Relaxed structures: Bi(0001) on Ti-ended Ti3AlC2(0001) (312 MAX structure)

The metal film is strained to fit the substrate, and the learned potential PET-MAD placed it. DFT then relaxed the substrate's upper half and the film's two nearest planes, with the rest of the film rigid.

The strained film alone (42 Bi atoms), relaxed in r2SCAN+rVV10:
42
Lattice="7.6598 -2.6534 0 7.6598 13.2672 0 0 0 39.4591" pbc="T T F"
Bi 1.697 1.623 24.143
Bi 6.072 2.382 24.142
Bi 10.457 3.14 24.144
Bi 7.17 6.552 24.141
Bi 11.548 7.315 24.147
Bi 8.244 10.728 24.149
Bi 12.642 11.484 24.145
Bi 2.503 -0.851 25.762
Bi 6.881 -0.093 25.762
Bi 3.595 3.318 25.763
Bi 7.974 4.081 25.767
Bi 4.694 7.487 25.765
Bi 9.071 8.248 25.762
Bi 13.455 9.005 25.762
Bi 0.182 0.085 28.284
Bi 4.559 0.843 28.284
Bi 8.936 1.601 28.284
Bi 5.653 5.013 28.284
Bi 10.03 5.771 28.284
Bi 6.747 9.182 28.284
Bi 11.124 9.941 28.284
Bi 5.288 -1.684 29.897
Bi 2.006 1.728 29.897
Bi 6.383 2.486 29.897
Bi 10.76 3.244 29.897
Bi 7.477 6.655 29.897
Bi 11.854 7.413 29.897
Bi 8.571 10.825 29.897
Bi 2.735 -0.799 32.295
Bi 7.112 -0.041 32.295
Bi 3.829 3.37 32.295
Bi 8.206 4.128 32.295
Bi 4.924 7.54 32.295
Bi 9.301 8.298 32.295
Bi 13.678 9.056 32.295
Bi 0.182 0.085 33.908
Bi 4.559 0.843 33.908
Bi 8.936 1.601 33.908
Bi 5.653 5.013 33.908
Bi 10.03 5.771 33.908
Bi 6.747 9.182 33.908
Bi 11.124 9.941 33.908

The substrate's slab alone (30 Al, 60 C and 90 Ti atoms), relaxed in r2SCAN+rVV10:
180
Lattice="7.6598 -2.6534 0 7.6598 13.2672 0 0 0 39.4591" pbc="T T F"
Al 0 0 5.5
Al 3.064 0 5.5
Al 6.128 0 5.5
Al 1.532 2.653 5.5
Al 4.596 2.653 5.5
Al 7.66 2.653 5.5
Al 3.064 5.307 5.5
Al 6.128 5.307 5.5
Al 9.192 5.307 5.5
Al 4.596 7.96 5.5
Al 7.66 7.96 5.5
Al 10.723 7.96 5.5
Al 6.128 10.614 5.5
Al 9.191 10.614 5.5
Al 12.255 10.614 5.5
Ti 6.128 -1.769 7.735
Ti 1.532 0.884 7.735
Ti 4.596 0.884 7.735
Ti 7.66 0.884 7.735
Ti 3.064 3.538 7.735
Ti 6.128 3.538 7.735
Ti 9.192 3.538 7.735
Ti 4.596 6.191 7.735
Ti 7.66 6.191 7.735
Ti 10.724 6.191 7.735
Ti 6.128 8.845 7.735
Ti 9.192 8.845 7.735
Ti 12.256 8.845 7.735
Ti 7.66 11.498 7.735
Ti 10.724 11.498 7.735
C 4.596 -0.884 8.824
C 7.66 -0.884 8.824
C 3.064 1.769 8.824
C 6.128 1.769 8.824
C 9.192 1.769 8.824
C 4.596 4.423 8.824
C 7.66 4.422 8.824
C 10.724 4.422 8.824
C 6.128 7.076 8.824
C 9.192 7.076 8.824
C 12.256 7.076 8.824
C 7.66 9.729 8.824
C 10.724 9.729 8.824
C 13.788 9.729 8.824
C 9.192 12.383 8.824
Ti 0 0 10.104
Ti 3.064 0 10.104
Ti 6.128 0 10.104
Ti 1.532 2.653 10.104
Ti 4.596 2.653 10.104
Ti 7.66 2.653 10.104
Ti 3.064 5.307 10.104
Ti 6.128 5.307 10.104
Ti 9.192 5.307 10.104
Ti 4.596 7.96 10.104
Ti 7.66 7.96 10.104
Ti 10.724 7.96 10.104
Ti 6.128 10.614 10.104
Ti 9.192 10.614 10.104
Ti 12.256 10.614 10.104
C 6.128 -1.769 11.401
C 1.532 0.884 11.401
C 4.596 0.884 11.401
C 7.66 0.884 11.401
C 3.064 3.538 11.401
C 6.128 3.538 11.401
C 9.192 3.538 11.401
C 4.596 6.191 11.401
C 7.66 6.191 11.401
C 10.724 6.191 11.401
C 6.128 8.845 11.401
C 9.192 8.845 11.401
C 12.256 8.845 11.401
C 7.66 11.498 11.401
C 10.724 11.498 11.401
Ti 4.596 -0.884 12.473
Ti 7.66 -0.884 12.473
Ti 3.064 1.769 12.473
Ti 6.128 1.769 12.473
Ti 9.192 1.769 12.473
Ti 4.596 4.422 12.473
Ti 7.66 4.422 12.473
Ti 10.724 4.422 12.473
Ti 6.128 7.076 12.473
Ti 9.192 7.076 12.473
Ti 12.256 7.076 12.473
Ti 7.66 9.729 12.473
Ti 10.724 9.729 12.473
Ti 13.788 9.729 12.473
Ti 9.192 12.383 12.473
Al 0 0 14.757
Al 3.064 0 14.757
Al 6.128 0 14.757
Al 1.532 2.653 14.757
Al 4.596 2.653 14.757
Al 7.66 2.653 14.757
Al 3.064 5.307 14.757
Al 6.128 5.307 14.757
Al 9.192 5.307 14.757
Al 4.596 7.96 14.757
Al 7.66 7.96 14.757
Al 10.724 7.96 14.757
Al 6.128 10.614 14.757
Al 9.192 10.614 14.757
Al 12.256 10.614 14.757
Ti 4.596 -0.884 17.043
Ti 7.66 -0.884 17.043
Ti 3.064 1.769 17.043
Ti 6.128 1.769 17.043
Ti 9.191 1.769 17.043
Ti 4.596 4.423 17.043
Ti 7.66 4.423 17.043
Ti 10.723 4.423 17.043
Ti 6.128 7.076 17.043
Ti 9.191 7.076 17.043
Ti 12.255 7.076 17.043
Ti 7.66 9.73 17.043
Ti 10.723 9.73 17.043
Ti 13.787 9.73 17.043
Ti 9.191 12.383 17.043
C 6.128 -1.769 18.118
C 1.532 0.885 18.118
C 4.596 0.885 18.118
C 7.66 0.885 18.118
C 3.064 3.538 18.118
C 6.128 3.538 18.118
C 9.192 3.538 18.118
C 4.596 6.192 18.118
C 7.66 6.192 18.118
C 10.724 6.192 18.118
C 6.128 8.845 18.118
C 9.192 8.845 18.118
C 12.255 8.845 18.118
C 7.66 11.499 18.118
C 10.724 11.499 18.118
Ti 0 0 19.396
Ti 3.064 0 19.396
Ti 6.128 0 19.396
Ti 1.532 2.654 19.396
Ti 4.596 2.654 19.396
Ti 7.66 2.654 19.396
Ti 3.064 5.307 19.396
Ti 6.128 5.307 19.396
Ti 9.192 5.307 19.396
Ti 4.596 7.961 19.396
Ti 7.66 7.961 19.396
Ti 10.724 7.961 19.396
Ti 6.128 10.614 19.396
Ti 9.192 10.614 19.396
Ti 12.256 10.614 19.396
C 4.596 -0.884 20.725
C 7.66 -0.884 20.725
C 3.064 1.769 20.725
C 6.128 1.769 20.725
C 9.192 1.769 20.725
C 4.596 4.422 20.725
C 7.66 4.422 20.725
C 10.724 4.422 20.725
C 6.128 7.076 20.725
C 9.192 7.076 20.725
C 12.256 7.076 20.725
C 7.66 9.729 20.725
C 10.724 9.729 20.725
C 13.788 9.729 20.725
C 9.192 12.383 20.725
Ti 6.128 -1.769 21.748
Ti 1.532 0.884 21.748
Ti 4.596 0.884 21.748
Ti 7.66 0.884 21.748
Ti 3.064 3.538 21.748
Ti 6.128 3.538 21.748
Ti 9.192 3.538 21.748
Ti 4.596 6.191 21.748
Ti 7.66 6.191 21.748
Ti 10.724 6.191 21.748
Ti 6.128 8.845 21.748
Ti 9.192 8.845 21.748
Ti 12.256 8.845 21.748
Ti 7.66 11.498 21.748
Ti 10.724 11.498 21.748

The strained film alone (42 Bi atoms), relaxed in r2SCAN+rVV10:
42
Lattice="7.6598 -2.6534 0 7.6598 13.2672 0 0 0 39.4591" pbc="T T F"
Bi 1.517 1.402 23.841
Bi 5.894 2.16 23.841
Bi 10.271 2.918 23.841
Bi 6.989 6.33 23.841
Bi 11.366 7.088 23.841
Bi 8.083 10.499 23.841
Bi 12.46 11.258 23.841
Bi 6.701 -0.317 25.463
Bi 3.418 3.094 25.463
Bi 7.795 3.853 25.463
Bi 4.512 7.264 25.463
Bi 8.889 8.022 25.463
Bi 13.266 8.78 25.463
Bi 9.984 12.192 25.463
Bi 4.439 0.643 28.024
Bi 8.816 1.401 28.024
Bi 5.533 4.813 28.024
Bi 9.911 5.571 28.024
Bi 6.628 8.982 28.024
Bi 11.005 9.74 28.024
Bi 7.722 13.152 28.024
Bi 1.886 1.527 29.637
Bi 6.263 2.286 29.637
Bi 10.64 3.044 29.637
Bi 7.357 6.455 29.637
Bi 11.734 7.213 29.637
Bi 8.451 10.625 29.637
Bi 12.829 11.383 29.637
Bi 6.992 -0.242 32.035
Bi 3.71 3.17 32.035
Bi 8.087 3.928 32.035
Bi 4.804 7.34 32.035
Bi 9.181 8.098 32.035
Bi 13.558 8.856 32.035
Bi 10.275 12.267 32.035
Bi 4.439 0.643 33.648
Bi 8.816 1.401 33.648
Bi 5.533 4.813 33.648
Bi 9.911 5.571 33.648
Bi 6.628 8.982 33.648
Bi 11.005 9.74 33.648
Bi 7.722 13.152 33.648
